Relaxed crystal structures

NiCr2O7 (P21), relaxed in r2SCAN+U:
{"group": "P2_1", "cell": {"a": 5.011, "b": 8.054, "c": 7.658, "beta": 104.59}, "sites": [["Ni", "2a", 0.2206, 0.25, 0.2344], ["Cr", "2a", 0.7777, 0.4992, 0.3856], ["Cr", "2a", 0.401, 0.5692, -0.0004], ["O", "2a", 0.5908, 0.3374, 0.3905], ["O", "2a", 0.0602, 0.4464, 0.3339], ["O", "2a", 0.8454, 0.6032, 0.5714], ["O", "2a", 0.2852, 0.3866, 0.0248], ["O", "2a", 0.606, 0.5601, 0.8669], ["O", "2a", 0.1534, 0.6984, 0.9243], ["O", "2a", 0.5839, 0.628, 0.2168]]}

NiCr2O7 (P-1), relaxed in r2SCAN+U:
{"group": "P-1", "cell": {"a": 6.509, "b": 6.546, "c": 8.386, "alpha": 98.31, "beta": 104.91, "gamma": 103.27}, "sites": [["Ni", "2i", 0.1307, 0.3156, 0.2695], ["Cr", "2i", 0.0148, 0.764, 0.1733], ["Cr", "2i", 0.3267, 0.5396, 0.7015], ["O", "2i", 0.0218, 0.7587, 0.9821], ["O", "2i", 0.0843, 0.007, 0.2813], ["O", "2i", 0.1679, 0.6963, 0.6918], ["O", "2i", 0.1729, 0.6323, 0.268], ["O", "2i", 0.2544, 0.3703, 0.8346], ["O", "2i", 0.2849, 0.3948, 0.5178], ["O", "2i", 0.4164, 0.3231, 0.219]]}

K2NiTiO4 (Pca21), relaxed in r2SCAN+U:
{"group": "Pca2_1", "cell": {"a": 11.206, "b": 5.609, "c": 16.054}, "sites": [["Ni", "4a", 0.0146, 0.0033, 0.188], ["Ni", "4a", 0.7338, 0.4546, 0.9307], ["Ti", "4a", 0.2624, 0.0412, 0.0639], ["Ti", "4a", 0.9887, 0.4955, 0.8081], ["K", "4a", 0.0116, 0.4941, 0.06], ["K", "4a", 0.9915, -0.0146, 0.9401], ["K", "4a", 0.2662, 0.5668, 0.1777], ["K", "4a", 0.7292, 0.9171, 0.8088], ["O", "4a", 0.3032, 0.2945, -0.0006], ["O", "4a", 0.6869, 0.1952, 1.0058], ["O", "4a", 0.4009, 0.9108, 0.1012], ["O", "4a", 0.5795, 0.5928, 0.8969], ["O", "4a", 0.9825, 0.1896, 0.2882], ["O", "4a", 0.0343, 0.3223, 0.717], ["O", "4a", 0.168, 0.1345, 0.1509], ["O", "4a", 0.8306, 0.4353, 0.8299]]}

NiCr2O7 (I41/a), relaxed in r2SCAN+U:
{"group": "I4_1/a", "origin": 2, "cell": {"a": 23.708, "c": 5.033}, "sites": [["Ni", "16f", 0.2236, 0.6572, 0.0597], ["Cr", "16f", 0.3033, 0.7089, 0.5647], ["Cr", "16f", 0.3417, 0.5982, 0.2865], ["O", "16f", 0.2474, 0.701, 0.3909], ["O", "16f", 0.2907, 0.6879, 0.8661], ["O", "16f", 0.3219, 0.7747, 0.5632], ["O", "16f", 0.2751, 0.5954, 0.2181], ["O", "16f", 0.3543, 0.6658, 0.4171], ["O", "16f", 0.1589, 0.6287, 0.2694], ["O", "16f", 0.199, 0.6081, 0.7541]]}

K2NiO3 (Cmcm), relaxed in r2SCAN+U:
{"group": "Cmcm", "cell": {"a": 9.765, "b": 6.787, "c": 5.334}, "sites": [["K", "8g", 0.3374, 0.1437, 0.25], ["Ni", "4c", 0, 0.0472, 0.25], ["O", "8e", 0.1255, 0, 0], ["O", "4c", 0, 0.3125, 0.25]]}

NiCr2O7 (P21/c), relaxed in r2SCAN+U:
{"group": "P2_1/c", "cell": {"a": 5.022, "b": 8.643, "c": 15.429, "beta": 104.01}, "sites": [["Ni", "4e", 0.2031, 0.9345, 0.3521], ["Cr", "4e", 0.7669, 0.1494, 0.4376], ["Cr", "4e", 0.4017, 0.2532, 0.2577], ["O", "4e", 0.5844, 0.9952, 0.4218], ["O", "4e", 0.0456, 0.1177, 0.4048], ["O", "4e", 0.8386, 0.1961, 0.5425], ["O", "4e", 0.2751, 0.0815, 0.2551], ["O", "4e", 0.6297, 0.2575, 0.1995], ["O", "4e", 0.1671, 0.3817, 0.2231], ["O", "4e", 0.5668, 0.29, 0.3701]]}

NiCr2O7 (P63/m), relaxed in r2SCAN+U:
{"group": "P6_3/m", "cell": {"a": 5.115, "c": 13.736}, "sites": [["Ni", "2b", 0, 0, 0], ["Cr", "4f", "1/3", "2/3", 0.1236], ["O", "2c", "1/3", "2/3", 0.25], ["O", "12i", 0.0631, 0.3473, 0.085]]}

NiCr2O7 (P21/c), relaxed in r2SCAN+U:
{"group": "P2_1/c", "cell": {"a": 10.478, "b": 6.945, "c": 9.974, "beta": 123.11}, "sites": [["Ni", "2a", 0, 0, 0], ["Ni", "2b", 0.5, 0, 0], ["Cr", "4e", 0.3095, 0.3099, 0.1018], ["Cr", "4e", 0.8267, 0.2834, 0.1315], ["O", "4e", 0.2161, 0.4973, 0.967], ["O", "4e", 0.1862, 0.1427, 0.054], ["O", "4e", 0.4472, 0.2292, 0.0891], ["O", "4e", 0.3732, 0.3877, 0.2798], ["O", "4e", 0.6807, 0.1449, 0.0367], ["O", "4e", 0.9701, 0.1865, 0.1371], ["O", "4e", 0.8693, 0.3235, 0.3109]]}
